Relaxed structures: Pm-3m CoAl(110) on Cmcm CaTi2O4(001)

5 cells of CoAl(110) on 4 of CaTi2O4(001), with [1-11] along [1-10]; the film is strained by +4.9% and +1.2% in the plane and −1.2% along its normal. The learned potential PET-MAD placed the film on the substrate, for up to three pairs of terminations. DFT then relaxed up to 6 Å on each side of the interface, with the rest of the substrate held and the rest of the film rigid, and the same atoms of each slab alone.

The interface (30 Al, 12 Ca, 30 Co, 48 O and 24 Ti atoms), relaxed in r2SCAN+rVV10:
144
Lattice="-1.5351 4.8498 0 -10.7453 -4.8498 0 0 0 38.4" pbc="T T F"
O -10.743 -0.504 6.65
O -7.673 -0.504 6.65
O -4.603 -0.504 6.65
O -1.533 -0.504 6.65
Ca -10.741 -3.804 6.676
Ca -9.206 1.045 6.676
Ca -6.136 1.045 6.676
Ca -3.066 1.045 6.676
O -9.208 -2.606 7.913
O -6.138 -2.606 7.913
O -4.603 2.244 7.913
O -1.533 2.244 7.913
Ti -10.741 -1.197 8.359
Ti -7.67 -1.197 8.359
Ti -4.6 -1.197 8.359
Ti -3.065 3.653 8.359
O -12.277 -0.001 9.053
O -9.207 -0.001 9.053
O -6.137 -0.001 9.053
O -3.067 -0.001 9.053
Ti -9.208 -3.644 9.695
Ti -7.673 1.206 9.695
Ti -4.603 1.206 9.695
Ti -1.533 1.206 9.695
O -10.744 -2.264 10.095
O -7.674 -2.264 10.095
O -6.139 2.586 10.095
O -3.069 2.586 10.095
Ca -9.21 -1.171 11.525
Ca -6.14 -1.171 11.525
Ca -3.07 -1.171 11.525
O -10.745 0.594 11.525
O -7.675 0.594 11.525
O -4.605 0.594 11.525
O -1.535 0.594 11.525
Ca -1.535 3.679 11.525
O -10.745 -2.261 12.96
O -7.675 -2.261 12.96
O -6.14 2.589 12.96
O -3.07 2.589 12.96
Ti -9.21 -3.65 13.389
Ti -7.675 1.2 13.389
Ti -4.605 1.2 13.389
Ti -1.535 1.2 13.389
O -9.21 0 14.031
O -6.14 0 14.031
O -3.07 0 14.031
O 0 0 14.031
Ti -10.745 -1.2 14.674
Ti -7.675 -1.2 14.674
Ti -4.605 -1.2 14.674
Ti -3.07 3.65 14.674
O -9.21 -2.589 15.103
O -6.14 -2.589 15.103
O -4.605 2.261 15.103
O -1.535 2.261 15.103
O -10.738 -0.552 16.48
O -7.699 -0.585 16.52
O -4.613 -0.6 16.49
O -1.534 -0.612 16.497
Ca -3.066 1.138 16.55
Ca -10.764 -3.675 16.567
Ca -9.206 1.211 16.591
Ca -6.145 1.174 16.6
O -4.553 2.288 17.895
O -1.57 2.321 17.929
O -9.215 -2.497 17.977
O -6.184 -2.504 18.006
Ti -7.687 -1.173 18.413
Ti -4.582 -1.234 18.365
Ti -10.751 -1.122 18.366
Ti -3.128 3.553 18.393
O -10.775 -4.746 18.785
O -6.174 0.085 18.84
O -3.026 0.057 18.83
O -9.234 0.143 18.939
Ti -9.304 -3.548 19.696
Ti -1.417 1.258 19.723
Ti -4.597 1.031 19.773
Ti -7.666 1.261 19.862
O -10.88 -2.112 19.986
O -5.992 2.535 19.98
O -3.104 2.516 20.14
O -7.685 -2.119 20.213
Al -6.769 -1.244 21.824
Co -2.022 -0.61 21.837
Al -5.699 2.725 21.815
Co -8.613 -2.887 21.934
Co -11.324 -1.872 21.865
Co -4.842 0.311 21.944
Al -2.863 1.746 21.928
Al -10.67 -4.301 21.987
Al -9.46 -0.351 22.018
Co -7.538 1.038 22.048
Al -3.392 -0.288 23.829
Al -2.155 3.56 23.814
Al -7.348 -3.239 23.945
Al -10.083 -2.305 23.872
Co -5.39 -1.765 23.891
Co -8.095 -0.858 23.928
Co -10.865 0.124 23.915
Al -6.129 0.659 23.931
Co -1.382 1.156 23.853
Co -4.185 2.174 23.854
Al -10.754 -4.207 25.839
Co -11.513 -1.781 25.814
Co -1.997 -0.785 25.81
Co -4.747 0.175 25.838
Al -2.773 1.638 25.82
Al -5.525 2.607 25.839
Co -8.749 -2.778 25.856
Al -6.739 -1.303 25.864
Al -9.499 -0.351 25.86
Co -7.51 1.121 25.861
Al -7.365 -3.236 27.804
Al -10.128 -2.266 27.804
Co -5.368 -1.78 27.799
Co -8.131 -0.81 27.799
Al -3.374 -0.326 27.804
Co -10.894 0.16 27.799
Al -6.137 0.644 27.804
Co -1.377 1.13 27.799
Co -4.14 2.1 27.799
Al -2.146 3.554 27.804
Co -8.747 -2.751 29.73
Co -11.51 -1.781 29.73
Co -1.992 -0.811 29.73
Co -4.756 0.159 29.73
Co -7.519 1.129 29.73
Al -10.743 -4.206 29.773
Al -6.752 -1.296 29.773
Al -9.515 -0.326 29.773
Al -2.761 1.613 29.773
Al -5.524 2.583 29.773
Co -5.367 -1.778 31.638
Co -8.13 -0.808 31.638
Co -10.893 0.162 31.638
Co -1.376 1.132 31.638
Co -4.139 2.102 31.638
Al -7.364 -3.232 31.767
Al -10.127 -2.262 31.767
Al -3.373 -0.322 31.767
Al -6.136 0.648 31.767
Al -2.145 3.558 31.767

The strained slab of Pm-3m CoAl(110) alone (30 Al and 30 Co atoms), relaxed in r2SCAN+rVV10:
60
Lattice="-1.5351 4.8498 0 -10.7453 -4.8498 0 0 0 23.04" pbc="T T F"
Al -10.764 -4.236 6.55
Al -6.773 -1.326 6.55
Al -9.536 -0.356 6.55
Al -2.782 1.584 6.55
Al -5.545 2.554 6.55
Co -8.769 -2.781 6.697
Co -11.532 -1.811 6.697
Co -2.014 -0.841 6.697
Co -4.778 0.129 6.697
Co -7.541 1.099 6.697
Al -7.388 -3.267 8.569
Al -10.151 -2.296 8.569
Co -5.392 -1.812 8.601
Co -8.155 -0.842 8.601
Al -3.397 -0.357 8.569
Co -10.918 0.128 8.601
Al -6.16 0.613 8.569
Co -1.401 1.098 8.601
Co -4.164 2.068 8.601
Al -2.168 3.523 8.569
Al -10.765 -4.237 10.538
Co -8.769 -2.782 10.544
Co -11.532 -1.812 10.544
Al -6.774 -1.327 10.538
Co -2.015 -0.842 10.544
Al -9.537 -0.357 10.538
Co -4.778 0.128 10.544
Co -7.541 1.098 10.544
Al -2.783 1.583 10.538
Al -5.545 2.553 10.538
Al -7.388 -3.267 12.503
Al -10.151 -2.297 12.503
Co -5.391 -1.812 12.499
Co -8.155 -0.842 12.499
Al -3.397 -0.357 12.503
Co -10.918 0.128 12.499
Al -6.16 0.613 12.503
Co -1.4 1.098 12.499
Co -4.163 2.068 12.499
Al -2.169 3.523 12.503
Co -8.77 -2.783 14.43
Co -11.533 -1.813 14.43
Co -2.016 -0.843 14.43
Co -4.779 0.127 14.43
Co -7.542 1.097 14.43
Al -10.766 -4.238 14.473
Al -6.775 -1.328 14.473
Al -9.538 -0.358 14.473
Al -2.784 1.582 14.473
Al -5.547 2.552 14.473
Co -5.391 -1.809 16.338
Co -8.154 -0.839 16.338
Co -10.917 0.131 16.338
Co -1.4 1.101 16.338
Co -4.163 2.07 16.338
Al -7.387 -3.264 16.467
Al -10.15 -2.294 16.467
Al -3.396 -0.354 16.467
Al -6.159 0.616 16.467
Al -2.168 3.526 16.467

The interface (30 Al, 12 Ca, 30 Co, 48 O and 24 Ti atoms), relaxed in r2SCAN+rVV10:
144
Lattice="-1.5351 4.8498 0 -10.7453 -4.8498 0 0 0 40.32" pbc="T T F"
O -10.747 -2.336 7.009
O -7.677 -2.336 7.009
O -6.142 2.514 7.009
O -3.072 2.514 7.009
Ti -9.211 -3.471 7.589
Ti -7.676 1.379 7.589
Ti -4.606 1.379 7.589
Ti -1.536 1.379 7.589
O -10.746 -4.754 8.087
O -9.211 0.096 8.087
O -6.141 0.096 8.087
O -3.071 0.096 8.087
Ti -10.743 -1.153 8.63
Ti -7.673 -1.153 8.63
Ti -4.603 -1.153 8.63
Ti -3.068 3.697 8.63
O -9.21 -2.556 9.195
O -6.14 -2.556 9.195
O -4.605 2.294 9.195
O -1.535 2.294 9.195
O -10.746 -0.595 10.539
O -7.676 -0.595 10.539
O -4.606 -0.595 10.539
O -1.536 -0.595 10.539
Ca -10.744 -3.706 10.576
Ca -9.209 1.144 10.576
Ca -6.139 1.144 10.576
Ca -3.069 1.144 10.576
O -9.21 -2.589 11.966
O -6.14 -2.589 11.966
O -4.605 2.261 11.966
O -1.535 2.261 11.966
Ti -10.745 -1.2 12.395
Ti -7.675 -1.2 12.395
Ti -4.605 -1.2 12.395
Ti -3.07 3.65 12.395
O -9.21 0 13.037
O -6.14 0 13.037
O -3.07 0 13.037
O 0 0 13.037
Ti -9.21 -3.65 13.68
Ti -7.675 1.2 13.68
Ti -4.605 1.2 13.68
Ti -1.535 1.2 13.68
O -10.745 -2.261 14.109
O -7.675 -2.261 14.109
O -6.14 2.589 14.109
O -3.07 2.589 14.109
Ca -9.21 -1.171 15.544
Ca -6.14 -1.171 15.544
Ca -3.07 -1.171 15.544
O -10.745 0.594 15.544
O -7.675 0.594 15.544
O -4.605 0.594 15.544
O -1.535 0.594 15.544
Ca -1.535 3.679 15.544
O -10.74 -2.31 16.949
O -7.665 -2.317 16.949
O -6.139 2.537 16.946
O -3.072 2.545 16.945
Ti -9.204 -3.645 17.391
Ti -7.667 1.201 17.391
Ti -4.6 1.214 17.385
Ti -1.536 1.218 17.384
O -9.199 -0.079 17.897
O -6.136 -0.075 17.9
O -3.07 -0.067 17.875
O -1.532 4.782 17.872
Ti -10.746 -1.199 18.701
Ti -7.667 -1.242 18.717
Ti -4.596 -1.21 18.714
Ti -3.066 3.672 18.711
O -9.2 -2.622 19.135
O -6.127 -2.629 19.141
O -4.6 2.252 19.13
O -1.54 2.259 19.121
O -10.779 -0.455 20.299
O -7.658 -0.469 20.294
O -4.56 -0.399 20.27
O -1.523 -0.373 20.275
Ca -10.726 -3.635 20.736
Ca -6.131 1.102 20.681
Ca -3.05 1.221 20.682
Ca -9.208 1.045 20.766
Al -11.201 -0.862 23.42
Al -8.494 -1.783 23.467
Al -1.667 0.078 23.496
Al -7.268 2.103 23.534
Co -10.444 -3.292 23.582
Co -3.705 -1.331 23.578
Co -6.482 -0.316 23.607
Co -9.233 0.649 23.617
Al -4.478 1.105 23.561
Co -2.446 2.488 23.563
Al -9.082 -3.746 25.488
Co -7.095 -2.276 25.531
Co -9.85 -1.32 25.515
Al -5.084 -0.84 25.484
Al -7.855 0.138 25.496
Co -3.076 0.593 25.526
Co -5.858 1.591 25.538
Al -1.085 2.057 25.473
Al -3.843 3.027 25.469
Co -1.844 4.473 25.513
Co -10.456 -3.27 27.459
Al -8.468 -1.805 27.459
Co -3.697 -1.332 27.456
Al -11.222 -0.847 27.456
Co -6.466 -0.349 27.462
Al -1.696 0.117 27.454
Co -9.233 0.619 27.463
Al -4.463 1.094 27.459
Al -7.239 2.076 27.462
Co -2.468 2.543 27.455
Al -9.074 -3.753 29.421
Co -7.077 -2.297 29.416
Co -9.84 -1.327 29.416
Al -5.083 -0.843 29.421
Al -7.846 0.127 29.421
Co -3.086 0.613 29.416
Co -5.849 1.582 29.416
Al -1.092 2.067 29.421
Al -3.855 3.037 29.421
Co -1.858 4.492 29.416
Co -10.456 -3.268 31.347
Co -3.702 -1.328 31.347
Co -6.465 -0.358 31.347
Co -9.228 0.612 31.347
Co -2.474 2.551 31.347
Al -8.461 -1.814 31.39
Al -11.224 -0.844 31.39
Al -1.707 0.126 31.39
Al -4.47 1.096 31.39
Al -7.233 2.066 31.39
Co -7.077 -2.295 33.256
Co -9.84 -1.325 33.256
Co -3.086 0.615 33.256
Co -5.849 1.585 33.256
Co -1.857 4.495 33.256
Al -9.073 -3.749 33.385
Al -5.082 -0.84 33.385
Al -7.845 0.13 33.385
Al -1.091 2.07 33.385
Al -3.854 3.04 33.385
